Relaxed crystal structures

BaAgPS4 (I-4), relaxed in r2SCAN:
{"group": "I-4", "cell": {"a": 6.621, "c": 8.056}, "sites": [["Ba", "2a", 0, 0, 0], ["P", "2b", 0, 0, 0.5], ["Ag", "2c", 0, 0.5, 0.25], ["S", "8g", 0.1815, 0.1736, 0.3506]]}

Ag2CdI4 (I-4), relaxed in r2SCAN:
{"group": "I-4", "cell": {"a": 6.425, "c": 12.951}, "sites": [["Cd", "2a", 0, 0, 0], ["Ag", "2b", 0, 0, 0.5], ["Ag", "2c", 0, 0.5, 0.25], ["I", "8g", 0.2615, 0.2342, 0.1306]]}

AgZnAuI4 (I-4), relaxed in r2SCAN:
{"group": "I-4", "cell": {"a": 6.288, "c": 12.484}, "sites": [["Ag", "2a", 0, 0, 0], ["Zn", "2b", 0, 0, 0.5], ["Au", "2c", 0, 0.5, 0.25], ["I", "8g", 0.221, 0.249, 0.6276]]}

Ag2WO4 (P31m), relaxed in r2SCAN:
{"group": "P31m", "cell": {"a": 5.332, "c": 3.8}, "sites": [["Ag", "2b", "1/3", "2/3", 0], ["W", "1a", 0, 0, 0.4902], ["O", "1a", 0, 0, 0.9985], ["O", "3c", 0.3408, 0, 0.5037]]}

Ag2WO4 (Cc), relaxed in r2SCAN:
{"group": "Cc", "cell": {"a": 5.493, "b": 9.144, "c": 7.647, "beta": 96.06}, "sites": [["W", "4a", 0, 0.0034, 0.24], ["O", "4a", -0.0037, 0.0594, 0.0092], ["O", "4a", 0.3293, -0.005, 0.2909], ["O", "4a", 0.8341, 0.1603, 0.3042], ["O", "4a", 0.8377, 0.8327, 0.2034], ["Ag", "4a", -0.0079, 0.3381, -0.0021], ["Ag", "4a", 0.0247, 0.6632, 0.0166]]}

Ag2WO4 (Pmn21), relaxed in r2SCAN:
{"group": "Pmn2_1", "cell": {"a": 10.345, "b": 5.395, "c": 3.861}, "sites": [["Ag", "4b", 0.1334, 0.1425, 0], ["W", "2a", 0, 0.6557, 0.4739], ["O", "2a", 0, 0.3177, 0.5154], ["O", "2a", 0, 0.6449, 0.0011], ["O", "4b", 0.1479, 0.8311, 0.5124]]}

NaAgWO4 (P21), relaxed in r2SCAN:
{"group": "P2_1", "cell": {"a": 5.718, "b": 3.884, "c": 9.632, "beta": 92.09}, "sites": [["Na", "2a", 0.1328, 0, 0.1266], ["Ag", "2a", 0.2164, 0.4983, 0.4335], ["W", "2a", 0.3365, 0.0354, 0.7486], ["O", "2a", 0.145, 0.9914, 0.8894], ["O", "2a", 0.2091, 0.989, 0.5713], ["O", "2a", 0.3355, 0.5023, 0.7434], ["O", "2a", 0.3508, 0.4895, 0.2149]]}

Ag2WO4 (P1), relaxed in r2SCAN:
{"group": "P1", "cell": {"a": 6.27, "b": 3.881, "c": 9.216, "alpha": 75.13, "beta": 95.74, "gamma": 105.19}, "sites": [["Ag", "1a", 0.1484, 0, 0.1417], ["Ag", "1a", 0.7909, 0.3254, 0.9603], ["Ag", "1a", 0.165, 0.5372, 0.458], ["Ag", "1a", 0.7741, -0.2117, 0.6427], ["W", "1a", 0.3198, -0.1076, 0.7961], ["W", "1a", 0.6207, 0.5224, 0.2999], ["O", "1a", 0.1691, 0.6817, 0.9663], ["O", "1a", 0.7786, 0.6445, 0.1322], ["O", "1a", 0.168, 0.892, 0.6175], ["O", "1a", 0.7654, 0.4289, 0.4804], ["O", "1a", 0.3231, 0.3636, 0.7933], ["O", "1a", 0.6176, -0.0101, 0.298], ["O", "1a", 0.3194, 0.3552, 0.292], ["O", "1a", 0.6213, -0.0315, 0.8084]]}
